Relaxed structures: P63/mmc WS2(0001) on I4/mmm OsAl2(001)

6 cells of WS2(0001) on 5 of OsAl2(001), with [11-20] along [010]; the film is strained by −0.6% and −4.3% in the plane and +1.8% along its normal. The learned potential PET-MAD placed the film on the substrate, for up to three pairs of terminations. DFT then relaxed up to 6 Å on each side of the interface, with the rest of the substrate held and the rest of the film rigid, and the same atoms of each slab alone.

The interface (60 Al, 30 Os, 48 S and 24 W atoms), relaxed in r2SCAN+rVV10:
162
Lattice="3.1491 0 0 0 15.7455 0 0 0 61.44" pbc="T T F"
Al 0.006 0.002 6.85
Al 0.006 3.151 6.85
Al 0.006 6.3 6.85
Al 0.006 9.449 6.85
Al 0.006 12.598 6.85
Os 1.58 1.575 8.165
Os 1.58 4.724 8.165
Os 1.58 7.873 8.165
Os 1.58 11.022 8.165
Os 1.58 14.171 8.165
Al 0.004 0.001 9.485
Al 0.004 3.15 9.485
Al 0.004 6.299 9.485
Al 0.004 9.448 9.485
Al 0.004 12.597 9.485
Al 1.576 1.575 10.965
Al 1.576 4.724 10.965
Al 1.576 7.874 10.965
Al 1.576 11.023 10.965
Al 1.576 14.172 10.965
Os 0 0 12.27
Os 0 3.149 12.27
Os 0 6.298 12.27
Os 0 9.447 12.27
Os 0 12.596 12.27
Al 1.575 1.575 13.607
Al 1.575 4.724 13.607
Al 1.575 7.873 13.607
Al 1.575 11.022 13.607
Al 1.575 14.171 13.607
Al 0 0 15.075
Al 0 3.149 15.075
Al 0 6.298 15.075
Al 0 9.447 15.075
Al 0 12.596 15.075
Os 1.575 1.575 16.412
Os 1.575 4.724 16.412
Os 1.575 7.873 16.412
Os 1.575 11.022 16.412
Os 1.575 14.171 16.412
Al 0 0 17.749
Al 0 3.149 17.749
Al 0 6.298 17.749
Al 0 9.447 17.749
Al 0 12.596 17.749
Al 1.575 1.575 19.218
Al 1.575 4.724 19.218
Al 1.575 7.873 19.218
Al 1.575 11.022 19.218
Al 1.575 14.171 19.218
Os 0 0 20.555
Os 0 3.149 20.555
Os 0 6.298 20.555
Os 0 9.447 20.555
Os 0 12.596 20.555
Al 1.575 1.575 21.892
Al 1.575 4.724 21.892
Al 1.575 7.873 21.892
Al 1.575 11.022 21.892
Al 1.575 14.171 21.892
Al 0 0 23.36
Al 0 3.149 23.36
Al 0 6.298 23.36
Al 0 9.447 23.36
Al 0 12.596 23.36
Os 1.575 1.575 24.697
Os 1.575 4.724 24.697
Os 1.575 7.873 24.697
Os 1.575 11.022 24.697
Os 1.575 14.171 24.697
Al 0.001 3.138 26.045
Al 3.145 6.296 26.031
Al 3.145 9.45 26.034
Al 3.148 12.607 26.049
Al 3.147 15.74 26.052
Al 1.573 1.563 27.533
Al 1.575 4.727 27.487
Al 1.561 7.87 27.473
Al 1.573 11.019 27.5
Al 1.571 14.174 27.55
Os 0.012 3.168 28.789
Os 3.13 6.308 28.762
Os 3.137 9.424 28.766
Os 0.002 12.572 28.817
Os 3.137 0.002 28.855
Al 1.588 7.865 30.143
Al 1.599 1.657 30.205
Al 1.532 4.757 30.161
Al 1.524 10.955 30.174
Al 1.595 14.101 30.232
S 0.597 5.103 32.543
S 2.098 7.817 32.541
S 0.592 10.519 32.611
S 2.087 2.453 32.663
S 2.092 13.16 32.731
S 0.545 15.672 32.807
W 0.54 3.405 34.238
W 2.133 6.04 34.153
W 0.547 8.686 34.156
W 2.133 11.322 34.278
W 2.112 0.797 34.39
W 0.528 13.922 34.392
S 2.116 7.807 35.739
S 0.56 5.222 35.764
S 0.558 10.391 35.822
S 2.107 2.626 35.885
S 2.105 13.014 35.955
S 0.539 15.69 35.995
S 2.105 0.769 38.993
S 0.53 3.393 38.993
S 2.105 6.018 38.993
S 0.53 8.642 38.993
S 2.105 11.266 38.993
S 0.53 13.89 38.993
W 2.105 2.53 40.582
W 0.53 5.155 40.582
W 2.105 7.779 40.582
W 0.53 10.403 40.582
W 2.105 13.027 40.582
W 0.53 15.652 40.582
S 2.104 0.771 42.171
S 0.53 3.395 42.171
S 2.104 6.019 42.171
S 0.53 8.643 42.171
S 2.104 11.268 42.171
S 0.53 13.892 42.171
S 2.104 2.523 45.317
S 0.529 5.147 45.317
S 2.104 7.772 45.317
S 0.529 10.396 45.317
S 2.104 13.02 45.317
S 0.529 15.644 45.317
W 2.103 0.762 46.904
W 0.529 3.387 46.904
W 2.103 6.011 46.904
W 0.529 8.635 46.904
W 2.103 11.259 46.904
W 0.529 13.884 46.904
S 2.105 2.522 48.491
S 0.53 5.147 48.491
S 2.105 7.771 48.491
S 0.53 10.395 48.491
S 2.105 13.02 48.491
S 0.53 15.644 48.491
S 2.108 0.728 51.55
S 0.533 3.353 51.55
S 2.108 5.977 51.55
S 0.533 8.601 51.55
S 2.108 11.225 51.55
S 0.533 13.85 51.55
W 2.107 2.49 53.139
W 0.533 5.114 53.139
W 2.107 7.738 53.139
W 0.533 10.362 53.139
W 2.107 12.987 53.139
W 0.533 15.611 53.139
S 2.108 0.732 54.727
S 0.533 3.356 54.727
S 2.108 5.98 54.727
S 0.533 8.605 54.727
S 2.108 11.229 54.727
S 0.533 13.853 54.727

The strained slab of P63/mmc WS2(0001) alone (48 S and 24 W atoms), relaxed in r2SCAN+rVV10:
72
Lattice="3.1491 0 0 0 15.7455 0 0 0 35.84" pbc="T T F"
S 2.076 2.566 6.941
S 0.501 5.19 6.941
S 2.076 7.814 6.941
S 0.501 10.438 6.941
S 2.076 13.062 6.941
S 0.501 15.687 6.94
W 2.074 0.806 8.528
W 0.499 3.431 8.529
W 2.074 6.055 8.529
W 0.499 8.679 8.53
W 2.074 11.303 8.529
W 0.499 13.928 8.529
S 2.074 2.568 10.117
S 0.499 5.193 10.117
S 2.074 7.817 10.117
S 0.499 10.442 10.118
S 2.074 13.066 10.117
S 0.499 15.69 10.117
S 2.075 0.734 13.166
S 0.5 3.358 13.166
S 2.075 5.982 13.166
S 0.5 8.607 13.166
S 2.075 11.231 13.166
S 0.5 13.855 13.166
W 2.075 2.495 14.755
W 0.5 5.119 14.755
W 2.075 7.744 14.755
W 0.5 10.368 14.755
W 2.075 12.992 14.755
W 0.5 15.616 14.755
S 2.074 0.735 16.344
S 0.499 3.36 16.344
S 2.074 5.984 16.344
S 0.499 8.608 16.344
S 2.074 11.232 16.344
S 0.499 13.857 16.344
S 2.073 2.488 19.489
S 0.499 5.112 19.489
S 2.073 7.736 19.489
S 0.499 10.361 19.489
S 2.073 12.985 19.489
S 0.499 15.609 19.489
W 2.073 0.727 21.077
W 0.498 3.351 21.077
W 2.073 5.976 21.077
W 0.498 8.6 21.077
W 2.073 11.224 21.077
W 0.498 13.848 21.077
S 2.074 2.487 22.664
S 0.5 5.111 22.664
S 2.074 7.736 22.664
S 0.5 10.36 22.664
S 2.074 12.984 22.664
S 0.5 15.608 22.664
S 2.077 0.693 25.722
S 0.502 3.317 25.722
S 2.077 5.942 25.722
S 0.502 8.566 25.722
S 2.077 11.19 25.722
S 0.502 13.814 25.722
W 2.077 2.454 27.311
W 0.502 5.079 27.311
W 2.077 7.703 27.311
W 0.502 10.327 27.311
W 2.077 12.951 27.311
W 0.502 15.576 27.311
S 2.078 0.697 28.9
S 0.503 3.321 28.9
S 2.078 5.945 28.9
S 0.503 8.569 28.9
S 2.078 11.194 28.9
S 0.503 13.818 28.9
